Relaxed structures from a DFT study of atomic H adsorbed on Al/Ir-terminated IrAl(110)

They can include metastable forms and reference structures, such as a clean host or a free molecule. Learned potentials proposed many of the starting structures, and made any amorphous part.

A slab (Al32HIr32), relaxed in rev-vdW-DF2 with the first 32 atoms held:
65
Lattice="10.4141 0 0 -3.4714 9.8185 0 0 0 20" pbc="T T F"
Ir 0.868 1.227 6
Al 3.471 1.227 6
Ir 6.075 1.227 6
Al 8.678 1.227 6
Al 0 3.682 6
Ir 2.603 3.682 6
Al 5.207 3.682 6
Ir 7.81 3.682 6
Ir -0.868 6.136 6
Al 1.736 6.136 6
Ir 4.339 6.136 6
Al 6.943 6.136 6
Al -1.736 8.591 6
Ir 0.868 8.591 6
Al 3.471 8.591 6
Ir 6.075 8.591 6
Al 0 0 8.126
Ir 2.603 0 8.126
Al 5.207 0 8.126
Ir 7.81 0 8.126
Ir -0.868 2.455 8.126
Al 1.736 2.455 8.126
Ir 4.339 2.455 8.126
Al 6.943 2.455 8.126
Al -1.736 4.909 8.126
Ir 0.868 4.909 8.126
Al 3.471 4.909 8.126
Ir 6.075 4.909 8.126
Ir -2.603 7.364 8.126
Al 0 7.364 8.126
Ir 2.603 7.364 8.126
Al 5.207 7.364 8.126
Ir 0.898 1.206 10.204
Ir 6.077 1.229 10.201
Ir 2.604 3.685 10.201
Ir 7.814 3.68 10.194
Ir -0.869 6.134 10.201
Ir 4.335 6.139 10.194
Ir 0.836 8.613 10.204
Ir 6.072 8.59 10.201
Al 3.485 1.247 10.289
Al 8.687 1.226 10.274
Al 0.004 3.674 10.274
Al 5.212 3.691 10.271
Al 1.73 6.145 10.274
Al 6.936 6.128 10.271
Al -1.75 8.572 10.289
Al 3.461 8.593 10.274
Ir 7.81 0 12.279
Ir -0.861 2.449 12.27
Ir 4.364 2.49 12.279
Ir 0.867 4.91 12.279
Ir 6.074 4.91 12.282
Ir 7.785 7.329 12.279
Ir 2.596 7.369 12.27
Ir 2.604 0 12.366
Al 0.005 0 12.508
Al 5.202 0.001 12.509
Al 1.738 2.45 12.508
Al 6.961 2.464 12.53
Al 3.473 4.93 12.53
Al 8.675 4.889 12.53
Al -0.003 7.368 12.509
Al 5.188 7.355 12.53
H 2.595 0.006 13.986

A slab (Al32HIr32), relaxed in rev-vdW-DF2 with the first 32 atoms held:
65
Lattice="10.4141 0 0 -3.4714 9.8185 0 0 0 20" pbc="T T F"
Ir 0.868 1.227 6
Al 3.471 1.227 6
Ir 6.075 1.227 6
Al 8.678 1.227 6
Al 0 3.682 6
Ir 2.603 3.682 6
Al 5.207 3.682 6
Ir 7.81 3.682 6
Ir -0.868 6.136 6
Al 1.736 6.136 6
Ir 4.339 6.136 6
Al 6.943 6.136 6
Al -1.736 8.591 6
Ir 0.868 8.591 6
Al 3.471 8.591 6
Ir 6.075 8.591 6
Al 0 0 8.126
Ir 2.603 0 8.126
Al 5.207 0 8.126
Ir 7.81 0 8.126
Ir -0.868 2.455 8.126
Al 1.736 2.455 8.126
Ir 4.339 2.455 8.126
Al 6.943 2.455 8.126
Al -1.736 4.909 8.126
Ir 0.868 4.909 8.126
Al 3.471 4.909 8.126
Ir 6.075 4.909 8.126
Ir -2.603 7.364 8.126
Al 0 7.364 8.126
Ir 2.603 7.364 8.126
Al 5.207 7.364 8.126
Ir 0.867 1.224 10.201
Ir 6.071 1.23 10.194
Ir 2.572 3.704 10.204
Ir 7.808 3.68 10.201
Ir -0.838 6.115 10.204
Ir 4.342 6.138 10.201
Ir 0.869 8.594 10.201
Ir 6.079 8.589 10.194
Al 3.466 1.236 10.275
Al 8.673 1.219 10.272
Al -0.013 3.662 10.29
Al 5.198 3.684 10.275
Al 6.952 6.135 10.274
Al 1.75 6.156 10.29
Al -1.731 8.584 10.274
Al 3.477 8.599 10.271
Ir 9.522 2.419 12.28
Ir 4.332 2.46 12.271
Ir 6.077 4.909 12.281
Ir -2.595 7.358 12.27
Ir 2.629 7.399 12.28
Ir -0.867 9.817 12.281
Ir 4.341 9.817 12.283
Ir 0.874 4.906 12.367
Al 5.211 0.021 12.529
Al 6.925 2.444 12.529
Al 1.734 2.457 12.511
Al -1.729 4.909 12.507
Al 3.469 4.91 12.511
Al 0.003 7.358 12.506
Al 5.226 7.372 12.53
Al 6.941 9.798 12.53
H 0.809 4.951 13.984

A slab (Al32HIr32), relaxed in rev-vdW-DF2 with the first 32 atoms held:
65
Lattice="10.4141 0 0 -3.4714 9.8185 0 0 0 20" pbc="T T F"
Ir 0.868 1.227 6
Al 3.471 1.227 6
Ir 6.075 1.227 6
Al 8.678 1.227 6
Al 0 3.682 6
Ir 2.603 3.682 6
Al 5.207 3.682 6
Ir 7.81 3.682 6
Ir -0.868 6.136 6
Al 1.736 6.136 6
Ir 4.339 6.136 6
Al 6.943 6.136 6
Al -1.736 8.591 6
Ir 0.868 8.591 6
Al 3.471 8.591 6
Ir 6.075 8.591 6
Al 0 0 8.126
Ir 2.603 0 8.126
Al 5.207 0 8.126
Ir 7.81 0 8.126
Ir -0.868 2.455 8.126
Al 1.736 2.455 8.126
Ir 4.339 2.455 8.126
Al 6.943 2.455 8.126
Al -1.736 4.909 8.126
Ir 0.868 4.909 8.126
Al 3.471 4.909 8.126
Ir 6.075 4.909 8.126
Ir -2.603 7.364 8.126
Al 0 7.364 8.126
Ir 2.603 7.364 8.126
Al 5.207 7.364 8.126
Ir 0.869 1.23 10.201
Ir 6.079 1.225 10.194
Ir 2.6 3.684 10.194
Ir 7.81 3.679 10.201
Ir 4.337 6.135 10.201
Ir -0.897 6.157 10.204
Ir 0.87 8.593 10.201
Ir 6.107 8.568 10.205
Al 3.477 1.235 10.271
Al 8.684 1.218 10.274
Al -0.004 3.689 10.274
Al 5.201 3.674 10.271
Al 1.727 6.138 10.274
Al 6.929 6.117 10.289
Al -1.722 8.61 10.289
Al 3.482 8.589 10.274
Ir 2.628 0.036 12.279
Ir -0.868 2.455 12.279
Ir 4.339 2.455 12.282
Ir 0.858 4.916 12.27
Ir 6.05 4.874 12.279
Ir 2.603 7.364 12.279
Ir 4.345 9.815 12.27
Ir 7.805 7.368 12.365
Al 5.225 0.009 12.529
Al 6.939 2.435 12.53
Al 1.737 2.476 12.53
Al 3.452 4.9 12.53
Al 8.675 4.915 12.505
Al -0.007 7.365 12.505
Al 5.21 7.364 12.512
Al -3.47 9.815 12.512
H -2.516 7.301 13.981

A slab (Al32HIr32), relaxed in rev-vdW-DF2 with the first 32 atoms held:
65
Lattice="10.4141 0 0 -3.4714 9.8185 0 0 0 20" pbc="T T F"
Ir 0.868 1.227 6
Al 3.471 1.227 6
Ir 6.075 1.227 6
Al 8.678 1.227 6
Al 0 3.682 6
Ir 2.603 3.682 6
Al 5.207 3.682 6
Ir 7.81 3.682 6
Ir -0.868 6.136 6
Al 1.736 6.136 6
Ir 4.339 6.136 6
Al 6.943 6.136 6
Al -1.736 8.591 6
Ir 0.868 8.591 6
Al 3.471 8.591 6
Ir 6.075 8.591 6
Al 0 0 8.126
Ir 2.603 0 8.126
Al 5.207 0 8.126
Ir 7.81 0 8.126
Ir -0.868 2.455 8.126
Al 1.736 2.455 8.126
Ir 4.339 2.455 8.126
Al 6.943 2.455 8.126
Al -1.736 4.909 8.126
Ir 0.868 4.909 8.126
Al 3.471 4.909 8.126
Ir 6.075 4.909 8.126
Ir -2.603 7.364 8.126
Al 0 7.364 8.126
Ir 2.603 7.364 8.126
Al 5.207 7.364 8.126
Ir 0.875 1.223 10.204
Ir 6.072 1.228 10.198
Ir 2.607 3.679 10.198
Ir 7.809 3.685 10.198
Ir -0.872 6.141 10.204
Ir 4.343 6.134 10.198
Ir 0.862 8.594 10.204
Ir 6.081 8.586 10.204
Al 3.473 1.227 10.278
Al 8.674 1.23 10.279
Al 0.001 3.681 10.268
Al 5.208 3.681 10.277
Al 1.744 6.131 10.277
Al 6.943 6.135 10.279
Al -1.737 8.592 10.279
Al 3.472 8.591 10.268
Ir 4.335 2.448 12.282
Ir -0.869 2.474 12.277
Ir 0.869 4.889 12.276
Ir 6.08 4.915 12.282
Ir -2.593 7.397 12.325
Ir 2.622 7.369 12.276
Ir -0.895 9.798 12.325
Ir 4.32 9.813 12.277
Al 10.359 0.039 12.48
Al 1.737 2.446 12.542
Al 6.946 2.453 12.518
Al -1.736 4.921 12.538
Al 3.469 4.911 12.521
Al 0.063 7.319 12.463
Al 5.216 7.365 12.542
Al 1.724 9.815 12.538
H -1.526 8.443 13.416
